Relaxed surfaces of Mg2GeS4 (Pnma)

Miller indices refer to the conventional cell with roughly a = 12.8 Å, b = 7.5 Å, c = 6.0 Å. A slab's termination, or an adsorbate's site, needn't be the most stable one. Unless it was free, the lattice is the bulk crystal's, which may come from another functional.

A (100) slab (4 Ge, 8 Mg and 16 S atoms), relaxed in r2SCAN:
28
Lattice="6.0233 0 0 0 7.4636 0 0 0 26.6523" pbc="T T F"
S 4.434 0.175 7.9
S 4.434 3.557 7.9
Mg 5.37 5.598 8.606
S 1.595 1.866 8.782
Ge 5.463 1.866 8.902
S 1.638 5.598 9.329
Mg 2.971 0.169 10.025
Mg 2.971 3.563 10.025
S 4.576 1.866 10.995
S 4.545 5.598 11.161
Ge 0.704 5.598 11.38
S 1.668 3.836 12.317
S 1.668 7.359 12.317
Mg 0.107 1.866 13.026
Mg 3.119 5.598 13.626
S 4.679 0.104 14.335
S 4.679 3.627 14.335
Ge 3.716 1.866 15.272
S 1.533 1.866 15.491
S 1.564 5.598 15.657
Mg 5.982 3.901 16.627
Mg 5.982 7.294 16.627
S 4.649 1.866 17.324
Ge 2.451 5.598 17.75
S 4.606 5.598 17.87
Mg 2.358 1.866 18.047
S 1.422 3.906 18.752
S 1.422 7.289 18.752

A (121) slab (16 Ge, 32 Mg and 64 S atoms), relaxed in r2SCAN:
112
Lattice="14.1713 0 0 5.1202 13.2139 0 0 0 26.9323" pbc="T T F"
S 7.366 4.305 7.301
S 1.003 0.841 7.494
S 16.776 12.844 7.586
S 7.897 0.734 7.714
S 17.615 9.104 8.111
S 10.686 9.683 8.145
S 14.176 10.215 8.275
Ge 7.19 2.625 8.647
Mg 12.367 11.687 8.55
Ge 13.414 0.397 8.684
S 7.091 10.464 8.712
Mg 9.121 5.148 8.779
Ge 16.922 7.223 8.829
Mg 10.121 1.155 8.855
Mg 12.749 8.433 8.927
Mg 2.757 1.527 8.984
S 4.446 5.951 9.01
Mg 5.704 8.331 8.98
S 11.621 5.873 9.187
S 14.866 6.675 9.182
S 8.006 7.265 9.298
Mg 16.259 11.002 9.315
Ge 8.881 9.364 9.353
S 12.445 2.228 9.669
S 5.185 2.383 9.697
Mg 13.756 4.312 9.875
S 8.914 3.09 10.104
S 1.921 3.456 10.333
S 18.557 12.166 10.442
S 11.591 12.078 10.85
S 15.208 12.906 10.877
S 2.816 0.106 11.008
Mg 4.241 4.458 11.148
Mg 6.619 11.118 11.15
Ge 11.667 6.371 11.377
S 12.489 8.437 11.422
S 5.54 8.76 11.451
S 8.921 9.71 11.583
Mg 12.258 0.763 11.806
Mg 5.146 0.85 11.83
S 16.128 9.582 11.762
Mg 14.777 7.409 11.945
Mg 7.712 7.451 11.883
Ge 2.048 1.955 12.011
Ge 13.348 12.805 12.019
S 6.524 5.091 12.212
S 13.417 5.214 12.16
S 9.79 5.997 12.424
S 2.881 6.314 12.465
Ge 3.668 8.406 12.538
Mg 8.693 3.579 12.645
Mg 11.176 10.281 12.661
S 7.373 1.432 12.949
S 14.341 1.674 13.067
S 3.828 2.698 13.098
S 11.023 2.619 13.227
S 13.389 11.356 13.705
S 6.413 11.278 13.834
S 10.071 12.301 13.866
S 17.039 12.544 13.983
Mg 13.236 3.694 14.272
Mg 15.718 10.396 14.288
Ge 6.573 5.569 14.394
S 7.359 7.662 14.468
S 14.622 7.979 14.509
S 3.716 8.885 14.72
S 10.995 8.761 14.773
Ge 11.064 1.17 14.914
Ge 8.193 12.02 14.921
Mg 2.528 6.525 15.05
Mg 9.634 6.567 14.987
Mg 5.095 13.125 15.102
Mg 12.154 13.212 15.126
S 8.284 4.394 15.17
S 15.49 4.265 15.349
S 4.701 5.216 15.481
S 11.922 5.538 15.511
Ge 12.745 7.605 15.555
Mg 3.622 2.858 15.782
Mg 6 9.518 15.784
S 2.304 0.656 15.924
S 9.203 1.069 16.056
S 12.82 1.898 16.083
S 5.855 1.81 16.49
S 8.319 10.52 16.599
S 15.497 10.886 16.829
Mg 10.656 9.663 17.057
S 5.055 11.592 17.235
S 11.967 11.747 17.263
Mg 8.153 2.973 17.617
Ge 15.53 4.611 17.579
S 16.406 6.711 17.634
S 9.546 7.3 17.75
S 12.79 8.102 17.745
S 5.794 8.024 17.923
Mg 7.484 12.449 17.949
Mg 11.663 5.543 18.005
Mg 4.536 5.645 17.952
Ge 7.489 6.752 18.103
Mg 14.291 12.821 18.077
Ge 5.878 0.364 18.249
S 3.149 3.511 18.221
Mg 15.291 8.828 18.154
Ge 17.221 11.35 18.285
Mg 12.045 2.289 18.382
S 10.236 3.761 18.657
S 13.726 4.293 18.788
S 6.796 4.871 18.821
S 11.395 0.028 19.218
S 7.636 1.132 19.346
S 9.237 13.134 19.438
S 17.046 9.67 19.631
